Relaxed structures from a DFT study of the Σ31 (7-32)[11-2] symmetric tilt grain boundary in CsCl-type RhAl

They can include metastable forms and reference structures, such as a clean host or a free molecule. Learned potentials proposed many of the starting structures, and made any amorphous part.

One form of the boundary (64 Al and 64 Rh atoms), relaxed in r2SCAN:
128
Lattice="7.2959 0 0 2.432 9.5747 0 0 0 25.0751" pbc="T T T"
Al 0.584 1.305 0.182
Rh 1.801 6.098 0.178
Rh 3.022 2.086 0.543
Al 4.244 6.875 0.552
Al 5.447 2.858 0.933
Rh 6.659 7.64 0.913
Rh 7.892 3.631 1.301
Al 9.115 8.421 1.286
Al 3.022 4.418 1.733
Rh 4.248 9.195 1.715
Rh 5.452 5.18 2.039
Al 4.225 0.391 2.073
Rh 6.685 1.152 2.409
Al 7.907 5.937 2.443
Al 1.855 1.954 2.812
Rh 3.051 6.754 2.83
Rh 4.254 2.713 3.172
Al 5.456 7.495 3.255
Rh 7.923 8.274 3.488
Al 6.72 3.493 3.551
Rh 1.868 4.294 4.007
Al 3.021 9.068 4.113
Rh 3.031 0.247 4.388
Al 4.243 5.045 4.438
Al 5.463 0.984 4.642
Rh 6.677 5.781 4.601
Rh 0.69 1.857 5.002
Al 1.954 6.631 5.091
Al 3.078 2.574 5.594
Rh 4.283 7.362 5.563
Rh 5.53 3.296 5.691
Al 6.843 8.118 5.704
Al 6.71 1.36 6.937
Rh 4.328 0.748 7.001
Al 5.565 5.549 7.01
Rh 7.919 6.259 6.991
Al 4.312 9.529 7.03
Al 7.989 3.752 7.06
Rh 3.155 4.709 7.084
Rh 9.257 8.667 7.822
Rh 5.571 3.202 8.306
Al 6.742 8.009 8.294
Al 3.114 2.482 8.436
Rh 4.315 7.222 8.522
Rh 0.728 1.662 8.949
Al 1.971 6.366 8.951
Al 5.538 0.836 9.302
Rh 6.714 5.639 9.409
Al 4.281 4.903 9.603
Rh 3.079 0.132 9.652
Rh 1.877 4.094 10.013
Al 3.095 8.904 10.015
Al 6.752 3.328 10.448
Rh 7.959 8.12 10.486
Rh 4.304 2.561 10.826
Al 5.496 7.344 10.777
Al 1.882 1.795 11.196
Rh 3.078 6.568 11.211
Rh 6.722 1.006 11.596
Al 7.938 5.783 11.571
Al 4.281 0.243 11.938
Rh 5.495 5.021 11.983
Al 3.067 4.245 12.294
Rh 4.289 9.037 12.311
Rh 7.927 3.477 12.716
Al 9.144 8.269 12.72
Al 5.484 2.7 13.089
Rh 6.706 7.488 13.081
Rh 3.069 1.935 13.45
Al 4.281 6.717 13.47
Al 0.613 1.154 13.823
Rh 1.835 5.943 13.839
Rh 5.48 0.379 14.252
Al 6.706 5.157 14.271
Rh 4.276 4.395 14.576
Al 5.503 9.184 14.61
Rh 3.043 8.423 14.947
Al 1.821 3.638 14.981
Al 7.873 7.621 15.349
Rh 6.677 2.82 15.368
Rh 5.474 6.862 15.71
Al 4.272 2.08 15.793
Rh 1.805 1.3 16.026
Al 3.008 6.082 16.088
Rh 7.86 5.281 16.545
Al 6.707 0.507 16.65
Rh 6.697 9.328 16.926
Al 5.485 4.53 16.975
Rh 3.051 3.793 17.139
Al 4.265 8.591 17.18
Rh 9.038 7.718 17.54
Al 7.774 2.944 17.629
Rh 5.445 2.213 18.101
Al 6.65 7.001 18.131
Al 2.885 1.456 18.242
Rh 4.197 6.278 18.229
Rh 1.809 3.316 19.528
Al 4.163 4.025 19.547
Al 3.018 8.215 19.475
Rh 5.4 8.827 19.539
Al 5.416 0.046 19.568
Rh 6.573 4.865 19.621
Al 1.739 5.823 19.598
Rh 0.471 0.908 20.359
Al 2.986 1.566 20.831
Rh 4.157 6.373 20.843
Al 6.614 7.093 20.974
Rh 5.413 2.353 21.059
Al 7.757 3.208 21.488
Rh 9 7.912 21.487
Al 4.19 8.739 21.839
Rh 3.014 3.935 21.946
Al 5.446 4.672 22.14
Rh 6.649 9.443 22.19
Al 6.633 0.671 22.553
Rh 7.85 5.481 22.551
Rh 1.769 1.455 23.023
Al 2.976 6.246 22.985
Al 4.232 2.231 23.314
Rh 5.424 7.013 23.364
Rh 6.65 3.007 23.749
Al 7.845 7.779 23.733
Al 1.79 3.791 24.108
Rh 3.006 8.569 24.134
Rh 4.232 4.553 24.52
Al 5.446 9.332 24.475
Rh 5.439 0.538 24.849
Al 6.661 5.33 24.831

One form of the boundary (64 Al and 64 Rh atoms), relaxed in r2SCAN:
128
Lattice="7.2959 0 0 2.432 9.5747 0 0 0 25.1383" pbc="T T T"
Al 1.262 1.526 0.136
Rh 2.46 6.312 0.159
Rh 3.672 2.309 0.54
Al 4.88 7.093 0.567
Al 6.095 3.082 0.921
Rh 7.309 7.86 0.886
Rh 1.248 3.835 1.277
Al 2.484 8.632 1.286
Al 3.662 4.643 1.724
Rh 4.895 9.418 1.688
Al 4.882 0.604 2.046
Rh 6.104 5.396 1.986
Rh 7.382 1.383 2.37
Al 8.595 6.156 2.382
Al 2.464 2.169 2.925
Rh 3.678 6.975 2.888
Rh 4.888 2.958 3.15
Al 6.087 7.741 3.222
Rh 8.591 8.498 3.487
Al 7.43 3.67 3.583
Rh 2.503 4.49 4.016
Al 3.681 9.239 4.149
Rh 3.719 0.476 4.293
Al 4.925 5.301 4.312
Al 6.154 1.266 4.44
Rh 7.385 6.037 4.439
Rh 1.312 1.894 5.282
Al 3.727 2.828 5.681
Rh 6.16 3.582 5.683
Al 2.472 6.618 5.663
Rh 4.942 7.566 5.685
Al 7.433 8.346 5.683
Al 6.221 1.33 6.929
Rh 7.376 6.071 6.93
Al 4.914 5.317 7.047
Rh 3.691 0.52 7.053
Al 3.68 9.343 7.15
Rh 2.475 4.516 7.334
Al 7.392 3.713 7.808
Rh 8.599 8.563 7.862
Al 6.073 7.784 8.136
Rh 4.861 2.979 8.205
Al 2.413 2.202 8.406
Rh 3.666 7.024 8.459
Rh 7.35 1.422 9.047
Al 8.585 6.202 8.975
Al 4.864 0.641 9.312
Rh 6.081 5.436 9.376
Al 3.641 4.683 9.623
Rh 4.865 9.463 9.673
Rh 1.229 3.874 10.081
Al 2.456 8.67 10.084
Al 6.064 3.117 10.449
Rh 7.285 7.898 10.469
Rh 3.646 2.347 10.815
Al 4.851 7.135 10.786
Al 1.234 1.564 11.242
Rh 2.438 6.353 11.199
Rh 6.055 0.79 11.617
Al 7.281 5.578 11.593
Al 3.633 0.019 11.962
Rh 4.852 4.809 11.963
Al 2.428 4.034 12.331
Rh 3.634 8.813 12.342
Rh 7.268 3.262 12.728
Al 8.466 8.049 12.706
Al 4.848 2.482 13.136
Rh 6.056 7.266 13.109
Rh 2.419 1.715 13.455
Al 3.633 6.493 13.491
Rh 8.48 5.74 13.846
Al 7.244 0.943 13.856
Rh 4.833 0.156 14.257
Al 6.066 4.932 14.293
Rh 3.624 4.178 14.555
Al 4.846 8.97 14.615
Rh 2.346 8.192 14.939
Al 1.133 3.419 14.952
Rh 6.049 2.6 15.457
Al 7.264 7.406 15.494
Rh 4.84 6.617 15.719
Al 3.641 1.834 15.791
Rh 1.137 1.076 16.057
Al 2.298 5.905 16.152
Rh 7.225 5.085 16.585
Al 6.047 0.336 16.718
Al 4.803 4.273 16.881
Rh 6.009 9.099 16.862
Rh 2.342 3.538 17.008
Al 3.574 8.309 17.01
Rh 8.416 7.681 17.851
Al 7.256 2.956 18.232
Al 2.294 1.229 18.252
Rh 4.786 2.009 18.254
Rh 3.568 5.993 18.252
Al 6.001 6.747 18.25
Rh 2.352 3.503 19.499
Al 3.506 8.244 19.498
Al 4.814 4.258 19.617
Rh 6.037 9.055 19.622
Al 6.048 0.232 19.719
Rh 7.253 5.059 19.903
Rh 1.129 1.012 20.431
Al 2.336 5.862 20.378
Al 3.654 1.79 20.705
Rh 4.867 6.596 20.774
Rh 6.062 2.551 21.028
Al 7.315 7.373 20.975
Al 1.143 3.372 21.544
Rh 2.378 8.153 21.616
Rh 3.647 4.139 21.945
Al 4.864 8.934 21.881
Rh 4.863 0.111 22.242
Al 6.087 4.892 22.192
Al 7.272 0.905 22.653
Rh 8.499 5.701 22.65
Rh 2.443 1.676 23.038
Al 3.663 6.458 23.018
Al 4.877 2.44 23.356
Rh 6.082 7.228 23.384
Rh 7.29 3.221 23.768
Al 8.494 8.011 23.811
Al 2.447 3.996 24.162
Rh 3.673 8.785 24.186
Rh 4.876 4.766 24.533
Al 6.094 9.556 24.532
Rh 6.094 0.762 24.911
Al 7.3 5.541 24.901

One form of the boundary (64 Al and 64 Rh atoms), relaxed in r2SCAN:
128
Lattice="7.2959 0 0 2.432 9.5747 0 0 0 25.2007" pbc="T T T"
Al 7.246 3.318 0.027
Rh 8.448 8.088 0.052
Rh 2.382 4.086 0.412
Al 3.609 8.857 0.432
Rh 3.606 0.071 0.793
Al 4.812 4.86 0.813
Al 6.037 0.849 1.17
Rh 7.237 5.62 1.171
Rh 1.198 1.625 1.552
Al 2.38 6.389 1.594
Rh 4.827 7.166 1.942
Al 3.604 2.42 1.966
Rh 6.042 3.18 2.28
Al 7.243 7.916 2.341
Al 1.214 3.94 2.705
Rh 2.404 8.71 2.654
Al 4.887 9.499 3.037
Rh 3.63 4.732 3.094
Rh 4.833 0.711 3.365
Al 6.067 5.481 3.561
Al 7.325 1.518 3.749
Rh 8.512 6.215 3.829
Rh 2.452 2.31 4.293
Al 3.581 7.021 4.341
Al 4.83 3.063 4.619
Rh 6.008 7.792 4.589
Al 8.432 8.499 4.818
Rh 7.353 3.761 4.942
Rh 3.713 9.422 5.177
Al 3.655 0.553 5.711
Al 2.377 4.651 5.673
Rh 6.11 1.28 5.807
Rh 4.802 5.327 5.764
Al 1.232 2.022 6.86
Al 2.429 8.976 7.041
Rh 3.717 2.739 7.117
Al 6.155 3.522 7.081
Al 4.963 7.577 7.066
Rh 7.371 8.412 7.088
Rh 2.594 6.605 7.676
Al 7.391 5.99 7.947
Rh 6.211 1.221 8.375
Al 3.742 0.5 8.479
Rh 4.969 5.219 8.495
Al 2.501 4.351 8.702
Rh 3.802 9.219 8.946
Rh 7.403 3.681 9.246
Al 8.584 8.389 9.312
Al 4.897 2.932 9.593
Rh 6.147 7.67 9.604
Al 3.715 6.889 9.938
Rh 2.503 2.125 9.951
Rh 8.588 6.099 10.349
Al 7.415 1.355 10.435
Al 6.153 5.346 10.708
Rh 4.928 0.569 10.816
Rh 3.712 4.585 11.121
Al 4.956 9.363 11.145
Al 1.294 3.8 11.5
Rh 2.49 8.574 11.54
Rh 6.138 3.038 11.916
Al 7.339 7.799 11.859
Al 3.697 2.268 12.246
Rh 4.922 7.034 12.252
Al 2.482 6.257 12.627
Rh 1.28 1.487 12.652
Al 6.119 0.718 13.033
Rh 7.346 5.489 13.013
Al 4.916 4.715 13.413
Rh 6.122 9.504 13.393
Rh 2.491 3.955 13.771
Al 3.691 8.726 13.77
Al 7.348 3.186 14.195
Rh 8.53 7.949 14.152
Rh 4.901 2.409 14.542
Al 6.124 7.155 14.566
Al 2.485 1.659 14.941
Rh 3.686 6.395 14.88
Rh 7.324 0.865 15.255
Al 8.514 5.635 15.306
Al 4.841 0.076 15.637
Rh 6.098 4.843 15.694
Rh 4.895 8.863 15.965
Al 3.661 4.094 16.162
Al 2.403 8.057 16.349
Rh 1.216 3.36 16.429
Al 6.147 2.554 16.941
Rh 7.276 7.265 16.893
Rh 3.72 1.782 17.189
Al 4.898 6.512 17.22
Al 1.296 1.076 17.418
Rh 2.375 5.814 17.542
Rh 6.015 0.152 17.778
Al 7.35 4.924 18.273
Al 6.073 9.022 18.311
Rh 4.926 4.248 18.364
Rh 3.618 8.294 18.408
Al 8.495 7.553 19.461
Al 7.299 0.599 19.642
Rh 2.357 1.163 19.688
Al 4.765 1.998 19.666
Al 3.573 6.052 19.681
Rh 6.011 6.836 19.718
Rh 7.134 2.97 20.276
Al 2.337 3.584 20.547
Rh 3.517 8.353 20.975
Rh 4.759 4.356 21.095
Al 5.986 9.074 21.08
Al 7.227 5.224 21.302
Rh 5.926 0.356 21.546
Rh 2.325 5.893 21.846
Al 1.144 1.185 21.912
Rh 3.581 1.905 22.205
Al 4.831 6.642 22.194
Al 6.013 2.686 22.538
Rh 7.225 7.449 22.552
Rh 1.14 3.475 22.949
Al 2.313 8.22 23.036
Al 3.575 4.229 23.309
Rh 4.8 9.005 23.416
Al 4.772 0.211 23.745
Rh 6.016 4.99 23.722
Rh 7.238 1 24.141
Al 8.434 5.775 24.101
Al 2.389 1.775 24.459
Rh 3.59 6.537 24.516
Al 6.031 7.307 24.846
Rh 4.806 2.54 24.852

The cleaved cell (64 Al and 64 Rh atoms), relaxed in r2SCAN:
128
Lattice="7.2959 0 0 2.432 9.5747 0 0 0 38.0752" pbc="T T F"
Al 7.772 8.463 6.542
Rh 5.457 7.71 6.953
Al 3.087 6.966 7.17
Rh 8.011 6.286 7.626
Al 6.562 1.454 7.655
Al 5.564 5.421 7.819
Rh 4.318 0.627 7.968
Al 4.331 9.506 8.187
Rh 3.117 4.748 8.349
Al 7.971 3.956 8.526
Rh 9.25 8.765 8.645
Rh 5.537 3.185 9.014
Al 6.731 7.931 9.048
Al 3.072 2.407 9.203
Rh 4.291 7.191 9.482
Rh 0.665 1.639 9.735
Al 1.872 6.393 9.781
Al 5.487 0.842 10.157
Rh 6.712 5.625 10.19
Al 4.275 4.853 10.518
Rh 3.052 0.094 10.553
Rh 1.834 4.057 10.92
Al 3.071 8.887 10.91
Al 6.693 3.303 11.249
Rh 7.927 8.099 11.302
Rh 4.264 2.538 11.664
Al 5.49 7.328 11.673
Al 1.835 1.767 12.028
Rh 3.043 6.544 12.064
Rh 6.687 0.991 12.43
Al 7.909 5.764 12.415
Al 4.257 0.22 12.81
Rh 5.48 5.001 12.808
Al 3.042 4.223 13.172
Rh 4.257 9.019 13.186
Rh 7.888 3.452 13.558
Al 9.111 8.248 13.563
Al 5.452 2.679 13.934
Rh 6.681 7.464 13.938
Rh 3.034 1.913 14.299
Al 4.249 6.695 14.324
Al 0.577 1.136 14.675
Rh 1.805 5.925 14.686
Rh 5.45 0.357 15.098
Al 6.678 5.133 15.123
Rh 4.252 4.377 15.419
Al 5.472 9.162 15.474
Al 1.787 3.617 15.828
Rh 3.01 8.401 15.8
Rh 6.645 2.798 16.215
Al 7.846 7.602 16.213
Al 4.241 2.059 16.639
Rh 5.441 6.84 16.563
Rh 1.769 1.279 16.877
Al 2.973 6.062 16.947
Rh 7.829 5.263 17.382
Al 6.678 0.484 17.512
Al 5.459 4.514 17.833
Rh 6.665 9.311 17.775
Rh 3.027 3.771 17.977
Al 4.234 8.569 18.034
Rh 9.007 7.705 18.398
Al 7.744 2.933 18.481
Rh 5.416 2.197 18.946
Al 6.624 6.981 18.989
Al 2.853 1.44 19.09
Rh 4.165 6.258 19.086
Al 2.992 8.203 20.328
Al 5.39 0.042 20.43
Rh 1.792 3.309 20.37
Al 4.143 4.015 20.398
Rh 5.376 8.815 20.388
Rh 6.551 4.857 20.463
Al 1.717 5.796 20.668
Rh 0.454 0.904 21.207
Al 2.97 1.569 21.679
Rh 4.144 6.382 21.7
Al 6.593 7.105 21.833
Rh 5.396 2.353 21.907
Al 7.743 3.207 22.329
Rh 8.983 7.925 22.342
Al 4.169 8.747 22.701
Rh 2.995 3.95 22.791
Al 5.429 4.675 22.992
Rh 6.631 9.449 23.038
Al 6.618 0.68 23.413
Rh 7.831 5.488 23.369
Al 2.957 6.26 23.848
Rh 1.755 1.465 23.867
Al 4.216 2.238 24.17
Rh 5.406 7.02 24.218
Rh 6.637 3.017 24.577
Al 7.826 7.787 24.595
Al 1.775 3.801 24.96
Rh 2.98 8.575 24.985
Al 5.429 9.337 25.329
Rh 4.222 4.571 25.363
Rh 5.424 0.541 25.694
Al 6.65 5.341 25.682
Al 0.571 1.315 26.109
Rh 1.765 6.107 26.081
Rh 3.009 2.09 26.464
Al 4.206 6.886 26.511
Al 5.447 2.877 26.831
Rh 6.641 7.644 26.841
Rh 7.868 3.653 27.201
Al 9.074 8.419 27.273
Al 3.014 4.431 27.624
Rh 4.226 9.197 27.601
Al 4.234 0.373 27.998
Rh 5.46 5.203 27.95
Rh 6.656 1.177 28.304
Al 7.919 5.98 28.432
Al 1.805 1.964 28.74
Rh 3.051 6.757 28.761
Rh 4.273 2.722 29.022
Al 5.442 7.517 29.258
Al 6.719 3.503 29.504
Rh 7.895 8.299 29.473
Rh 1.888 4.264 29.83
Al 3.014 9.035 29.93
Rh 3.031 0.293 30.165
Al 4.243 5.068 30.245
Rh 6.627 5.757 30.498
Al 5.452 0.961 30.625
Rh 0.576 1.771 30.866
Al 3.002 2.54 31.259
Rh 5.351 3.254 31.533

The cleaved cell (64 Al and 64 Rh atoms), relaxed in r2SCAN:
128
Lattice="7.2959 0 0 2.432 9.5747 0 0 0 38.0752" pbc="T T F"
Al 6.601 1.372 7.069
Rh 7.912 6.224 7.099
Al 5.557 5.484 7.347
Rh 4.27 0.673 7.446
Al 4.315 9.472 7.712
Rh 3.158 4.757 7.775
Al 7.995 3.972 8.032
Rh 9.246 8.745 8.083
Al 6.755 7.979 8.344
Rh 5.602 3.187 8.394
Al 3.112 2.455 8.644
Rh 4.368 7.215 8.807
Al 1.934 6.426 9.137
Rh 0.697 1.663 9.172
Al 5.521 0.833 9.552
Rh 6.749 5.655 9.616
Al 4.307 4.869 9.916
Rh 3.074 0.106 9.98
Rh 1.863 4.087 10.346
Al 3.079 8.883 10.292
Al 6.719 3.322 10.656
Rh 7.939 8.107 10.717
Al 5.5 7.35 11.038
Rh 4.3 2.553 11.061
Al 1.867 1.785 11.441
Rh 3.071 6.558 11.466
Rh 6.718 1.005 11.835
Al 7.944 5.787 11.825
Al 4.289 0.233 12.213
Rh 5.511 5.023 12.205
Al 3.077 4.241 12.578
Rh 4.282 9.032 12.58
Rh 7.918 3.471 12.97
Al 9.137 8.263 12.958
Al 5.486 2.695 13.333
Rh 6.704 7.479 13.34
Rh 3.067 1.93 13.704
Al 4.278 6.714 13.719
Al 0.609 1.15 14.073
Rh 1.831 5.94 14.098
Rh 5.479 0.373 14.503
Al 6.71 5.15 14.528
Rh 4.284 4.394 14.819
Al 5.499 9.178 14.869
Al 1.817 3.633 15.231
Rh 3.038 8.417 15.198
Rh 6.675 2.813 15.619
Al 7.872 7.615 15.609
Al 4.271 2.074 16.041
Rh 5.472 6.855 15.964
Rh 1.801 1.297 16.28
Al 3.006 6.079 16.342
Rh 7.86 5.275 16.802
Al 6.706 0.5 16.905
Al 5.489 4.526 17.232
Rh 6.695 9.324 17.178
Rh 3.056 3.789 17.383
Al 4.264 8.586 17.43
Rh 9.038 7.715 17.796
Al 7.773 2.938 17.883
Rh 5.443 2.209 18.35
Al 6.651 6.997 18.386
Al 2.88 1.453 18.493
Rh 4.196 6.273 18.481
Al 3.025 8.217 19.725
Al 5.423 0.045 19.821
Rh 1.814 3.322 19.774
Al 4.168 4.026 19.799
Rh 5.405 8.828 19.791
Rh 6.578 4.866 19.88
Al 1.743 5.827 19.902
Rh 0.481 0.91 20.61
Al 2.993 1.574 21.082
Rh 4.166 6.38 21.097
Al 6.622 7.1 21.227
Rh 5.421 2.356 21.306
Al 7.768 3.21 21.737
Rh 9.009 7.919 21.734
Al 4.196 8.746 22.094
Rh 3.021 3.944 22.193
Al 5.456 4.677 22.387
Rh 6.657 9.449 22.44
Al 6.64 0.679 22.804
Rh 7.862 5.486 22.794
Al 2.984 6.256 23.239
Rh 1.779 1.465 23.275
Al 4.238 2.238 23.567
Rh 5.437 7.022 23.616
Rh 6.656 3.013 23.988
Al 7.859 7.788 23.981
Al 1.798 3.799 24.362
Rh 3.01 8.578 24.377
Al 5.455 9.342 24.727
Rh 4.246 4.563 24.761
Rh 5.448 0.543 25.099
Al 6.675 5.337 25.08
Al 0.593 1.315 25.513
Rh 1.801 6.109 25.493
Rh 3.033 2.095 25.872
Al 4.252 6.882 25.871
Rh 6.683 7.655 26.247
Al 5.468 2.865 26.251
Rh 7.893 3.64 26.613
Al 9.116 8.438 26.639
Al 3.034 4.425 27.031
Rh 4.257 9.201 27.016
Al 4.246 0.397 27.412
Rh 5.475 5.184 27.365
Rh 6.681 1.164 27.733
Al 7.899 5.96 27.785
Rh 3.031 6.756 28.095
Al 1.832 1.946 28.158
Rh 4.275 2.729 28.46
Al 5.481 7.483 28.523
Al 6.755 3.505 28.942
Rh 7.953 8.316 28.907
Rh 1.896 4.291 29.265
Al 3.072 9.108 29.428
Rh 3.129 0.264 29.679
Al 4.286 5.056 29.722
Al 5.521 1.048 30.049
Rh 6.774 5.823 29.997
Rh 0.682 1.835 30.3
Al 1.841 6.547 30.363
Rh 4.226 7.324 30.628
Al 3.08 2.559 30.725
Rh 5.433 3.301 30.979
Al 6.559 8.024 31.006
